Relaxed surfaces of Mn2Co3Ga (Cmmm)

Miller indices refer to the conventional cell with roughly a = 4.0 Å, b = 12.1 Å, c = 5.7 Å. A slab's termination, or an adsorbate's site, needn't be the most stable one. Unless it was free, the lattice is the bulk crystal's, which may come from another functional.

A (010) slab (12 Co, 4 Ga and 8 Mn atoms), relaxed in RPBE:
24
Lattice="4.0419 0 0 0 5.9226 0 0 0 24.4864" pbc="T T F"
Mn 0 0 7.149
Ga 0 2.961 7.104
Co 2.021 1.513 7.284
Co 2.021 4.41 7.284
Mn 2.021 0 9.181
Co 0 1.438 9.211
Mn 2.021 2.961 9.205
Co 0 4.484 9.211
Mn 0 0 11.198
Ga 0 2.961 11.156
Co 2.021 1.438 11.255
Co 2.021 4.485 11.255
Co 0 1.438 13.231
Co 0 4.485 13.231
Mn 2.021 0 13.289
Ga 2.021 2.961 13.331
Mn 0 0 15.306
Co 2.021 1.438 15.275
Mn 0 2.961 15.281
Co 2.021 4.484 15.275
Co 0 1.513 17.203
Co 0 4.41 17.203
Mn 2.021 0 17.338
Ga 2.021 2.961 17.383

A (010) slab with N added as an adsorbate (24 Co, 8 Ga, 16 Mn and 1 N atoms, net moment 0.9 μB), relaxed in RPBE with the first 32 atoms held:
49
Lattice="4.0419 5.9226 0 -4.0419 5.9226 0 0 0 24.4864" pbc="T T F"
Mn 0 0 5.899
Ga 0 2.961 5.854
Mn 0 5.923 5.899
Ga 0 8.884 5.854
Co -2.021 4.41 6.034
Co 2.021 4.41 6.034
Co -2.021 7.435 6.034
Co 2.021 7.435 6.034
Mn -2.021 5.923 7.931
Mn 2.021 5.923 7.931
Co 0 1.438 7.961
Mn -2.021 2.961 7.955
Mn 2.021 2.961 7.955
Co 0 4.484 7.961
Co 0 7.361 7.961
Co 0 10.407 7.961
Mn 0 0 9.948
Ga 0 2.961 9.906
Mn 0 5.923 9.948
Ga 0 8.884 9.906
Co -2.021 4.485 10.005
Co 2.021 4.485 10.005
Co -2.021 7.36 10.005
Co 2.021 7.36 10.005
Co 0 1.438 11.981
Co 0 4.485 11.981
Mn -2.021 5.923 12.039
Mn 2.021 5.923 12.039
Co 0 7.36 11.981
Co 0 10.407 11.981
Ga -2.021 2.961 12.081
Ga 2.021 2.961 12.081
Mn 0 3 14.001
Co -2.025 4.475 14.043
Co 2.025 4.475 14.043
Co -2.025 7.371 14.043
Co 2.025 7.371 14.043
Mn 0 8.845 14.001
Mn 0 0 14.052
Mn 0 5.923 14.059
Co 0 1.705 15.996
Co 0 4.449 15.965
Co 0 7.396 15.965
Co 0 10.14 15.996
Mn -2.05 5.923 16.125
Mn 2.05 5.923 16.125
Ga -2.021 2.961 16.157
Ga 2.021 2.961 16.157
N 0 0 16.461

A (010) slab (24 Co, 8 Ga and 16 Mn atoms), relaxed in RPBE with the first 32 atoms held:
48
Lattice="4.0419 5.9226 0 -4.0419 5.9226 0 0 0 24.4864" pbc="T T F"
Mn 0 0 5.899
Ga 0 2.961 5.854
Mn 0 5.923 5.899
Ga 0 8.884 5.854
Co -2.021 4.41 6.034
Co 2.021 4.41 6.034
Co -2.021 7.435 6.034
Co 2.021 7.435 6.034
Mn -2.021 5.923 7.931
Mn 2.021 5.923 7.931
Co 0 1.438 7.961
Mn -2.021 2.961 7.955
Mn 2.021 2.961 7.955
Co 0 4.484 7.961
Co 0 7.361 7.961
Co 0 10.407 7.961
Mn 0 0 9.948
Ga 0 2.961 9.906
Mn 0 5.923 9.948
Ga 0 8.884 9.906
Co -2.021 4.485 10.005
Co 2.021 4.485 10.005
Co -2.021 7.36 10.005
Co 2.021 7.36 10.005
Co 0 1.438 11.981
Co 0 4.485 11.981
Mn -2.021 5.923 12.039
Mn 2.021 5.923 12.039
Co 0 7.36 11.981
Co 0 10.407 11.981
Ga -2.021 2.961 12.081
Ga 2.021 2.961 12.081
Mn 0 2.962 14.029
Co -2.021 4.484 14.025
Co 2.021 4.484 14.025
Co -2.021 7.361 14.025
Co 2.021 7.361 14.025
Mn 0 8.884 14.029
Mn 0 0 14.057
Mn 0 5.923 14.058
Co 0 1.515 15.953
Co 0 4.404 15.954
Co 0 7.441 15.954
Co 0 10.33 15.953
Ga -2.021 2.961 16.128
Ga 2.021 2.961 16.128
Mn -2.017 5.923 16.09
Mn 2.017 5.923 16.09
